Relaxed structures from a DFT study of the gas-phase reaction MoOF4 + C6H5OH → MoO(OC6H5)F3 + HF; second reactant: a molecular model of a phenolic hydroxyl, surface modeled: an oxidised carbon mask, or a resist

They can include metastable forms and fragments. Learned potentials proposed many of the starting structures.

A free molecule (6 C, 3 F, 5 H, 1 Mo and 2 O atoms, singlet), relaxed in ωB97X-D3(BJ):
17
pbc="F F F"
Mo -0.165 -1.414 2.526
F 0.229 -2.861 1.435
F -1.322 0.012 2.792
F -1.638 -2.428 3.002
O 0.844 -1.478 3.814
O 0.747 -0.34 1.333
C 0.447 0.162 0.095
C -0.669 -0.299 -0.609
H -1.313 -1.079 -0.191
C -0.948 0.239 -1.866
H -1.818 -0.118 -2.423
C -0.12 1.223 -2.409
H -0.342 1.641 -3.394
C 0.993 1.673 -1.693
H 1.642 2.445 -2.117
C 1.285 1.144 -0.437
H 2.148 1.479 0.142

The reactants' complex (6 C, 4 F, 6 H, 1 Mo and 2 O atoms, singlet), relaxed in ωB97X-D3(BJ):
19
pbc="F F F"
Mo 0.178 -1.792 2.385
F 0.613 -2.219 0.646
F -1.59 -1.727 1.868
F 1.919 -1.174 2.581
F -0.256 -0.699 3.805
O 0.265 -3.256 3.11
O 0.134 0.412 1.358
H 0.916 0.878 1.685
C -0.005 0.637 -0.013
C -1.227 0.317 -0.599
H -2.031 -0.088 0.018
C -1.386 0.522 -1.969
H -2.34 0.272 -2.44
C -0.342 1.045 -2.737
H -0.477 1.205 -3.81
C 0.873 1.362 -2.129
H 1.697 1.768 -2.722
C 1.051 1.153 -0.76
H 2.007 1.383 -0.279
